Relaxed surfaces of Li2RuNbO6 (P2/c)

Miller indices refer to the conventional cell with roughly a = 4.9 Å, b = 8.4 Å, c = 5.1 Å, beta = 90.2°. A slab's termination, or an adsorbate's site, needn't be the most stable one. Unless it was free, the lattice is the bulk crystal's, which may come from another functional.

A (120) slab (16 Li, 8 Nb, 48 O and 8 Ru atoms), relaxed in r2SCAN with the first 28 atoms held:
80
Lattice="5.1379 0 0 -0.056 12.9778 0 0 0 27.3798" pbc="T T F"
Ru 3.825 8.753 11.492
O 2.159 4.338 11.663
Li 3.811 12.167 11.689
O 4.748 10.43 11.914
O 0.334 8.1 12.256
O 2.979 1.214 12.507
Li 1.27 6.363 12.48
Ru 1.256 9.777 12.677
O 4.611 5.081 12.915
O 2.014 11.552 12.894
Nb 1.298 0.37 13.055
O 2.903 8.927 13.213
Li 1.284 3.816 13.288
O 0.41 2.133 13.569
O 4.7 12.684 13.811
Li 3.825 11.001 14.092
O 2.207 5.89 14.167
Nb 3.867 1.469 14.325
O 3.096 3.265 14.486
O 0.499 9.736 14.465
Ru 3.853 5.04 14.703
O 2.187 0.625 14.873
Li 3.839 8.454 14.899
O 4.776 6.717 15.124
O 0.362 4.387 15.466
Li 1.298 2.65 15.691
O 2.951 10.479 15.717
Ru 1.284 6.064 15.888
O 4.074 7.45 7.1
O 3.661 10.729 7.454
O 2.325 0.262 7.782
Li 4.188 5.681 7.828
O 0.259 4.14 8.005
Nb 3.548 8.853 8.038
Ru 3.852 12.379 8.353
O 1.832 8.608 8.486
O 4.812 1.112 8.619
Li 3.877 2.969 8.715
O 0.391 11.814 9.063
O 2.909 4.967 9.196
Ru 1.342 0.565 9.39
O 2.008 2.33 9.55
Nb 1.173 4.213 9.543
Li 1.008 10.073 9.513
O 4.556 8.819 9.682
Li 1.122 7.552 9.933
O 2.947 12.573 9.978
O 0.327 5.863 10.212
O 4.698 3.443 10.574
O 2.192 9.648 10.983
Li 4.126 1.775 11.112
Nb 3.775 5.086 11.142
O 0.583 0.505 11.232
O 3.098 6.992 11.246
O 4.583 1.334 16.148
O 2.012 7.825 16.134
Nb 1.335 9.731 16.238
Li 1.04 0.064 16.268
O 2.918 5.169 16.397
O 0.411 11.374 16.806
O 4.782 8.954 17.168
O 2.163 2.243 17.402
Li 3.988 7.265 17.447
O 0.554 5.998 17.698
Nb 3.937 10.604 17.837
O 3.102 12.487 17.83
Li 4.102 4.744 17.867
Ru 3.824 1.274 17.989
O 2.2 9.85 18.184
O 4.719 3.002 18.316
Li 1.233 11.848 18.665
O 0.354 0.727 18.761
O 3.277 6.209 18.894
Ru 1.258 2.438 19.027
Nb 1.562 5.964 19.342
O 4.851 10.677 19.375
O 2.841 1.577 19.598
Li 0.922 9.136 19.552
O 1.448 4.088 19.926
O 1.035 7.367 20.28

A (120) slab (16 Li, 8 Nb, 48 O and 8 Ru atoms, net moment 0.5 μB), relaxed in r2SCAN:
80
Lattice="5.1379 0 0 -0.056 12.9778 0 0 0 27.2796" pbc="T T F"
O 0.894 2.807 7.19
O 1.511 5.839 7.544
O 2.671 8.589 7.702
O 4.67 12.444 8.027
Li 0.665 1.055 8.131
Ru 1.596 4.082 8.093
O 3.267 3.811 8.524
Nb 1.247 7.588 8.456
O 0.294 9.388 8.511
Li 1.152 11.18 8.705
O 4.598 7.077 8.95
O 2.228 0.357 9.164
Nb 3.775 8.93 9.327
O 3.072 10.693 9.445
Li 4.122 5.402 9.557
Ru 3.85 12.499 9.628
O 0.636 4.238 9.661
O 4.871 1.206 10.061
O 2.105 7.711 10.052
Li 3.908 2.9 10.189
O 0.365 11.788 10.489
Ru 1.349 0.456 10.945
O 2.975 4.948 11.002
O 2.159 2.267 11.181
O 4.442 8.816 11.173
O 2.919 12.658 11.481
Li 0.59 10.313 11.58
Nb 1.391 3.942 11.656
Li 1.302 7.557 11.814
O 0.408 5.832 11.982
O 4.777 3.385 12.156
Li 3.938 1.638 12.376
O 2.087 9.523 12.52
O 0.544 0.476 12.706
Nb 3.915 5.281 12.738
O 2.997 6.943 12.923
Ru 3.777 8.78 13.044
Li 3.754 12.13 13.167
O 2.205 4.239 13.334
O 4.759 10.446 13.328
O 0.258 8.045 13.869
O 2.936 1.284 13.974
Li 1.352 6.459 14.173
Ru 1.227 9.757 14.277
O 2.108 11.575 14.35
Nb 1.268 0.247 14.571
O 4.6 5.071 14.562
O 3.012 8.988 14.782
Li 1.244 3.909 14.978
O 0.351 2.173 15.109
O 4.672 12.674 15.25
Li 3.733 10.958 15.457
Nb 3.791 1.58 15.68
Li 4.475 8.19 15.697
O 2.174 5.849 15.798
O 2.987 3.272 16.096
O 0.628 9.68 16.08
O 2.127 0.601 16.296
Ru 3.793 5.064 16.354
O 4.732 6.719 16.782
Li 1.206 2.603 17.129
O 0.28 4.333 17.209
O 2.974 10.801 17.211
O 4.489 1.295 17.596
Ru 1.242 6.02 17.648
Li 1.006 0.182 17.798
O 2.028 7.81 17.811
Nb 1.339 9.581 17.996
O 2.923 5.175 18.115
O 0.502 11.433 18.258
Li 3.955 7.365 18.574
O 1.827 1.751 18.793
O 4.82 9.138 18.783
Nb 3.858 10.984 18.792
Ru 3.514 1.542 19.207
Li 4.487 4.499 19.181
O 0.426 6.085 19.248
O 2.431 9.924 19.555
O 3.593 12.685 19.63
O 4.273 2.788 20.099

A (120) slab (16 Li, 8 Nb, 48 O and 8 Ru atoms), relaxed in r2SCAN:
80
Lattice="5.1379 0 0 -0.056 12.9778 0 0 0 27.2796" pbc="T T F"
O 0.861 2.736 7.149
O 1.486 5.838 7.685
O 2.647 8.606 7.716
Ru 1.631 3.97 8.044
O 4.654 12.428 8.046
Li 0.65 1.04 8.102
O 3.318 3.781 8.475
Nb 1.213 7.529 8.485
O 0.252 9.391 8.486
Li 1.119 11.165 8.711
O 4.575 7.097 9.034
O 2.223 0.377 9.177
Nb 3.73 8.951 9.258
Li 4.132 5.355 9.447
O 3.048 10.715 9.494
Ru 3.843 12.508 9.65
O 0.65 4.253 9.674
O 4.867 1.215 10.064
Li 3.954 2.927 10.122
O 2.106 7.739 10.063
O 0.358 11.807 10.507
Ru 1.348 0.489 10.939
O 3.015 4.965 10.97
O 2.141 2.291 11.202
O 4.465 8.841 11.207
Nb 1.376 4.018 11.537
O 2.91 12.684 11.501
Li 0.625 10.327 11.572
Li 1.342 7.544 11.795
O 0.435 5.86 12.036
O 4.786 3.41 12.172
Li 3.873 1.692 12.37
O 2.119 9.535 12.511
O 0.524 0.48 12.713
Nb 3.919 5.214 12.736
O 3.059 6.97 12.904
Ru 3.809 8.76 12.988
Li 3.778 12.18 13.179
O 2.216 4.287 13.296
O 4.792 10.435 13.386
O 0.293 8.086 13.894
O 2.926 1.259 13.986
Li 1.31 6.343 14.102
Ru 1.276 9.761 14.293
O 2.026 11.552 14.377
Nb 1.224 0.329 14.547
O 4.617 5.065 14.57
O 2.966 8.986 14.77
Li 1.27 3.852 14.912
O 0.356 2.136 15.111
O 4.65 12.663 15.246
Li 3.747 10.976 15.486
Nb 3.767 1.529 15.743
Li 4.46 8.194 15.71
O 2.176 5.84 15.782
O 2.999 3.255 16.08
O 0.62 9.681 16.075
O 2.126 0.58 16.311
Ru 3.792 5.057 16.345
O 4.727 6.715 16.776
Li 1.19 2.62 17.159
O 0.274 4.33 17.219
O 2.98 10.783 17.218
O 4.49 1.294 17.608
Ru 1.242 6.015 17.634
Li 1.009 0.191 17.834
O 2.037 7.808 17.79
Nb 1.355 9.572 18.023
O 2.918 5.168 18.106
O 0.51 11.427 18.246
Li 3.967 7.36 18.573
O 1.823 1.763 18.807
O 4.834 9.133 18.796
Nb 3.872 10.994 18.795
Ru 3.51 1.575 19.239
Li 4.492 4.505 19.18
O 0.431 6.095 19.237
O 2.438 9.918 19.565
O 3.601 12.685 19.598
O 4.28 2.809 20.134

A (110) slab (24 Li, 12 Nb, 72 O and 12 Ru atoms), relaxed in r2SCAN with the first 44 atoms held:
120
Lattice="5.1379 0 0 -0.056 19.6107 0 0 0 27.4676" pbc="T T F"
O 4.639 3.667 11.639
O 0.527 8.572 11.579
O 4.611 13.473 11.639
O 0.499 18.378 11.579
Li 1.312 2.594 12.405
Li 3.867 7.504 12.41
Li 1.284 12.399 12.405
Li 3.839 17.309 12.41
O 2.979 9.685 12.519
O 2.951 19.491 12.519
O 2.235 4.841 12.557
O 2.207 14.646 12.557
O 0.438 1.095 13.222
O 4.804 5.936 13.191
O 0.41 10.901 13.222
O 4.776 15.741 13.191
Ru 3.881 4.213 13.342
Nb 1.298 9.067 13.313
Ru 3.853 14.018 13.342
Nb 1.27 18.872 13.313
O 3.124 2.465 13.718
O 2.07 7.317 13.75
O 3.096 12.271 13.718
O 2.042 17.123 13.75
Ru 1.312 5.569 14.126
Ru 1.284 15.375 14.126
Nb 3.895 0.715 14.154
O 4.756 8.687 14.245
Nb 3.867 10.521 14.154
O 4.728 18.492 14.245
O 0.39 3.846 14.277
O 0.362 13.652 14.277
O 2.215 0.097 14.948
O 2.959 4.942 14.91
O 2.187 9.903 14.948
O 2.931 14.747 14.91
Li 1.326 2.278 15.058
Li 3.881 7.188 15.062
Li 1.298 12.084 15.058
Li 3.853 16.994 15.062
O 0.555 6.115 15.828
O 0.527 15.921 15.828
O 4.667 1.21 15.888
O 4.639 11.015 15.888
O 4.591 6.022 7.479
O 4.563 15.828 7.479
Li 1.162 5.332 8.238
Li 1.135 15.137 8.238
O 2.942 2.342 8.33
O 2.2 7.248 8.273
O 2.914 12.147 8.33
O 2.172 17.053 8.273
Li 3.813 0.257 8.486
Li 3.785 10.062 8.486
O 0.502 3.505 8.902
O 4.76 8.437 8.911
O 0.475 13.31 8.902
O 4.732 18.242 8.911
Ru 3.889 6.699 8.956
Ru 3.861 16.505 8.956
Nb 1.515 1.741 9.423
O 2.093 9.747 9.398
Nb 1.488 11.547 9.423
O 2.065 19.553 9.398
O 3.09 4.891 9.475
O 3.063 14.697 9.475
Nb 4.03 3.304 9.826
Ru 1.296 7.976 9.83
Nb 4.002 13.11 9.826
Ru 1.268 17.782 9.831
O 4.814 1.308 9.878
O 4.786 11.113 9.878
O 0.396 6.29 10.012
O 0.368 16.095 10.012
O 2.87 7.34 10.696
O 2.843 17.146 10.696
O 2.35 2.428 10.878
Li 1.889 5.54 10.896
Li 4.074 9.63 10.932
O 2.322 12.234 10.878
Li 1.862 15.345 10.896
Li 4.045 19.435 10.932
Li 1.12 0.153 16.536
Li 1.092 9.958 16.536
Li 3.304 4.242 16.572
O 2.844 7.354 16.589
Li 3.276 14.048 16.572
O 2.816 17.159 16.589
O 2.323 2.442 16.771
O 2.296 12.248 16.771
O 4.798 3.492 17.456
O 4.77 13.298 17.456
Ru 3.898 1.806 17.637
Nb 1.164 6.478 17.642
O 0.38 8.474 17.59
Ru 3.87 11.612 17.637
Nb 1.136 16.283 17.642
O 0.352 18.28 17.59
O 2.103 4.891 17.993
Nb 3.678 8.041 18.045
O 2.076 14.696 17.993
Nb 3.651 17.846 18.045
O 3.101 0.035 18.07
O 3.073 9.841 18.07
Ru 1.305 3.083 18.512
Ru 1.277 12.888 18.512
O 0.434 1.346 18.556
O 4.691 6.277 18.566
O 0.406 11.151 18.556
O 4.664 16.083 18.566
Li 1.381 9.525 18.982
Li 1.353 19.33 18.982
O 2.252 7.44 19.138
O 2.224 17.246 19.138
O 2.994 2.534 19.194
Li 4.031 4.451 19.23
O 2.966 12.34 19.194
Li 4.003 14.256 19.23
O 0.603 3.76 19.988
O 0.575 13.566 19.988

A (111) slab (32 Li, 16 Nb, 96 O and 16 Ru atoms), relaxed in r2SCAN with the first 64 atoms held:
160
Lattice="9.9222 0 0 -4.6302 13.1457 0 0 0 28.5277" pbc="T T F"
O 5.745 6.202 11.663
O -1.531 12.775 11.663
O 0.7 6.546 11.975
O 3.346 13.119 11.975
O 8.931 2.506 12.118
Nb 4.993 4.454 12.127
O 1.655 9.079 12.118
Nb -2.284 11.027 12.127
Li 4.312 0.909 12.417
Li 6.958 7.482 12.417
O 4.005 2.801 12.484
O -3.271 9.374 12.484
Li 0.26 0.543 12.828
O 3.213 5.224 12.761
Li 2.906 7.116 12.828
O -4.063 11.797 12.761
Nb 2.226 3.571 13.119
O -1.713 5.52 13.127
Nb 4.872 10.144 13.119
O 0.933 12.093 13.127
O 6.518 1.48 13.27
O -0.758 8.053 13.27
O 1.473 1.823 13.582
O 4.119 8.396 13.582
Ru -0.024 6.299 13.746
Ru 2.622 12.871 13.746
O 0.717 4.515 13.944
O 3.363 11.088 13.944
O 5.702 4.505 13.955
O -1.574 11.078 13.955
Li -0.649 2.731 14.062
Li 1.997 9.304 14.062
Li 5.207 2.371 14.466
Li -2.069 8.944 14.466
O 3.841 0.587 14.584
O 8.778 0.597 14.573
O 1.502 7.17 14.573
O 6.487 7.16 14.584
Ru 7.228 5.376 14.782
Ru -0.048 11.949 14.782
O 3.084 3.279 14.946
O 5.73 9.852 14.946
O 7.962 3.622 15.258
O 0.685 10.195 15.258
Nb 2.332 1.531 15.409
O -1.006 6.155 15.4
Nb 4.978 8.104 15.409
O 1.64 12.728 15.4
Li 4.297 4.559 15.699
Li -2.979 11.132 15.699
O 3.99 6.451 15.766
O -3.286 13.024 15.766
O 0.553 2.301 16.044
O 3.199 8.874 16.044
Li 0.246 4.193 16.111
Li 2.892 10.766 16.111
Nb 9.487 0.648 16.401
O 5.549 2.596 16.41
Nb 2.211 7.221 16.401
O -1.727 9.169 16.41
O 6.504 5.129 16.552
O -0.772 11.702 16.552
O 1.459 5.473 16.864
O 4.105 12.046 16.864
O -0.678 4.18 6.815
O 1.969 10.753 6.815
Li 7.511 1.589 8.008
Li 0.235 8.162 8.009
O 5.676 2.417 8.219
O -0.75 6.491 8.188
O -1.6 8.989 8.219
O 1.897 13.064 8.189
Ru 0.029 4.658 8.265
Ru 2.675 11.231 8.266
O 1.638 5.331 8.603
O 4.285 11.904 8.604
O 0.747 2.854 8.715
O 6.342 5.929 8.735
O 3.393 9.427 8.715
O -0.934 12.502 8.736
Nb 5.081 0.877 8.962
Nb -2.195 7.45 8.961
Li 5.913 4.039 9.108
Li -1.363 10.612 9.109
O 3.236 1.66 9.588
Li 2.696 3.57 9.599
O 5.883 8.232 9.589
Li 5.341 10.144 9.598
O 8.22 1.731 9.827
O 0.944 8.303 9.827
O -0.819 4.334 9.907
O 1.827 10.907 9.907
Nb 2.346 0.03 9.993
Nb 4.993 6.603 9.993
O 4.326 4.733 10.163
Li 1.635 6.351 10.236
O -2.95 11.306 10.163
Li 4.281 12.924 10.236
Ru -0.006 2.595 10.403
Ru 2.64 9.168 10.403
O 0.659 0.759 10.532
O 3.306 7.331 10.532
O 5.643 0.869 10.738
O -1.633 7.441 10.738
O 1.494 3.428 11.302
O 6.495 3.53 11.309
O 4.14 10.001 11.302
O -0.782 10.103 11.309
Ru 7.252 1.727 11.521
Li 8.148 4.584 11.519
Ru -0.024 8.3 11.521
Li 0.872 11.156 11.52
Li 6.332 0.518 17.008
Ru 7.228 3.375 17.006
Li -0.944 7.091 17.008
Ru -0.048 9.948 17.007
O 7.985 1.572 17.218
O 3.064 1.674 17.225
O 0.709 8.145 17.219
O 5.71 8.247 17.225
O -1.085 4.233 17.789
O 1.561 10.807 17.789
O 3.898 4.343 17.995
O -3.378 10.916 17.996
Ru 4.564 2.507 18.125
Ru -2.712 9.08 18.125
Li 5.569 5.324 18.292
Li -1.708 11.897 18.292
O 0.232 0.369 18.364
O 2.878 6.942 18.364
Nb 2.211 5.072 18.535
Nb 4.857 11.645 18.535
O 5.377 0.768 18.621
O -1.899 7.341 18.621
O 6.26 3.371 18.7
O -1.017 9.944 18.7
Li 1.862 1.532 18.928
O 1.321 3.442 18.939
Li 4.508 8.104 18.93
O 3.967 10.016 18.939
Li 8.567 1.063 19.419
Li 1.291 7.636 19.419
Nb -0.523 4.225 19.566
Nb 2.123 10.798 19.566
O 3.811 2.248 19.813
O 0.861 5.746 19.792
O 6.456 8.821 19.813
O 3.508 12.319 19.793
O 5.565 6.344 19.924
O -1.711 12.917 19.924
Ru 4.529 0.444 20.262
O 8.804 2.686 20.309
O 7.953 5.184 20.339
Ru 7.175 7.016 20.262
O 1.528 9.259 20.309
O 0.677 11.757 20.34
Li 6.969 3.513 20.519
Li -0.307 10.086 20.519
O 5.236 0.923 21.713
O -2.042 7.494 21.713

A (121) slab (32 Li, 16 Nb, 96 O and 16 Ru atoms), relaxed in r2SCAN with the first 68 atoms held:
160
Lattice="12.9779 0 0 5.5962 12.0965 0 0 0 25.2568" pbc="T T F"
O 8.65 0.366 10.693
O 4.959 6.414 10.693
O 6.013 1.351 10.853
Li 11.259 2.207 10.925
Li 2.93 5.234 10.919
O 15.3 7.399 10.853
Li 7.568 8.255 10.925
Li 12.217 11.282 10.919
Nb 7.813 2.084 11.123
Ru 12.493 5.13 11.086
Nb 4.122 8.132 11.123
Ru 8.802 11.179 11.086
O 9.579 3.103 11.155
O 5.888 9.152 11.155
Ru 4.242 1.884 11.443
O 7.156 3.911 11.375
Nb 8.922 4.931 11.407
Ru 13.529 7.933 11.443
O 16.443 9.96 11.375
Nb 5.232 10.979 11.407
Li 0.827 1.781 11.61
Li 5.476 4.808 11.605
Li 10.114 7.829 11.61
Li 14.763 10.856 11.605
O 10.722 5.664 11.676
O 7.031 11.712 11.676
O 11.776 0.601 11.836
O 8.085 6.649 11.836
O 12.532 3.539 12.199
O 8.841 9.588 12.199
O 2.569 2.448 12.294
O 11.856 8.497 12.294
O 4.063 0.19 12.412
O 13.35 6.238 12.412
O 3.407 5.131 12.844
O 12.694 11.179 12.844
O 4.902 2.872 12.963
O 14.189 8.921 12.963
O 7.917 1.781 13.058
O 4.226 7.83 13.058
O 8.672 4.72 13.42
O 4.981 10.768 13.42
Li 6.643 3.54 13.646
O 6.036 5.705 13.58
Li 15.93 9.588 13.646
O 15.323 11.754 13.58
Li 1.994 0.513 13.652
Li 11.281 6.561 13.652
Nb 11.526 0.39 13.85
Ru 3.228 3.436 13.814
Nb 7.835 6.438 13.85
Ru 12.515 9.485 13.814
O 13.292 1.409 13.882
O 9.601 7.458 13.882
O 10.869 2.217 14.102
Nb 12.635 3.237 14.134
O 7.178 8.266 14.102
Nb 8.945 9.285 14.134
Ru 7.955 0.19 14.17
Ru 4.264 6.239 14.17
Li 4.54 0.087 14.338
Li 9.189 3.114 14.332
Li 13.827 6.135 14.338
Li 5.499 9.162 14.332
O 14.435 3.97 14.404
O 10.744 10.018 14.404
O 11.798 4.955 14.564
O 8.108 11.003 14.564
O 0.802 0.11 7.414
O 12.626 2.675 7.394
O 10.089 6.157 7.413
O 8.935 8.723 7.395
Li 5.719 0.451 7.635
O 13.495 5.332 7.627
Li 15.006 6.499 7.635
O 9.804 11.38 7.628
O 4.794 2.13 7.708
O 14.082 8.178 7.708
O 3.762 5.692 7.908
O 13.05 11.74 7.908
Li 3.153 0.853 8.14
O 2.34 3.277 8.146
Li 12.44 6.901 8.141
O 11.628 9.325 8.146
O 10.654 1.068 8.203
O 6.963 7.116 8.203
Ru 12.575 0.976 8.3
Ru 8.884 7.024 8.299
Nb 4.176 3.636 8.443
Nb 13.464 9.684 8.443
Li 10.302 4.559 8.518
Li 6.612 10.607 8.519
Ru 13.516 3.815 8.597
O 5.877 4.678 8.63
Ru 9.825 9.863 8.597
O 15.164 10.726 8.63
Nb 8.94 0.489 8.766
Nb 5.249 6.537 8.766
Li 7.51 4.003 8.923
Li 16.797 10.051 8.923
O 8.071 2.199 9.053
O 4.38 8.247 9.053
O 11.807 4.236 9.536
O 8.789 5.28 9.5
O 8.117 10.284 9.536
O 18.076 11.328 9.5
O 13.222 1.976 9.678
O 9.531 8.024 9.678
O 3.319 0.832 10.142
O 12.606 6.881 10.142
O 4.159 3.538 10.341
O 14.153 4.617 10.282
O 13.446 9.586 10.341
O 10.462 10.665 10.283
O 3.312 1.783 14.916
O 12.599 7.831 14.916
O 6.295 0.704 14.974
O 15.582 6.752 14.974
O 4.151 4.488 15.115
O 13.438 10.537 15.115
O 7.226 3.345 15.579
O 16.514 9.393 15.579
O 8.641 1.085 15.721
O 4.95 7.133 15.721
O 11.659 0.041 15.757
O 7.969 6.089 15.756
O 12.378 3.122 16.204
O 8.687 9.17 16.204
Li 12.938 1.318 16.334
Li 9.248 7.366 16.334
Nb 11.508 4.832 16.491
Nb 7.817 10.88 16.491
O 1.593 0.643 16.627
O 10.88 6.691 16.627
Li 10.146 0.762 16.738
Ru 6.932 1.506 16.66
Li 6.455 6.81 16.738
Ru 16.22 7.554 16.66
Nb 3.294 1.685 16.814
Nb 12.581 7.733 16.814
Ru 7.874 4.345 16.957
Ru 17.161 10.393 16.957
O 5.13 2.044 17.11
O 9.794 4.253 17.053
Li 4.318 4.468 17.116
O 14.417 8.092 17.11
O 6.103 10.301 17.053
Li 13.605 10.516 17.116
O 12.995 5.677 17.349
O 9.304 11.725 17.349
O 2.676 3.191 17.549
O 11.963 9.239 17.549
Li 14.729 4.87 17.622
O 3.262 6.037 17.629
Li 11.038 10.918 17.622
O 12.549 12.086 17.629
O 6.669 5.211 17.844
O 15.955 11.259 17.843
O 7.823 2.645 17.862
O 4.132 8.694 17.862
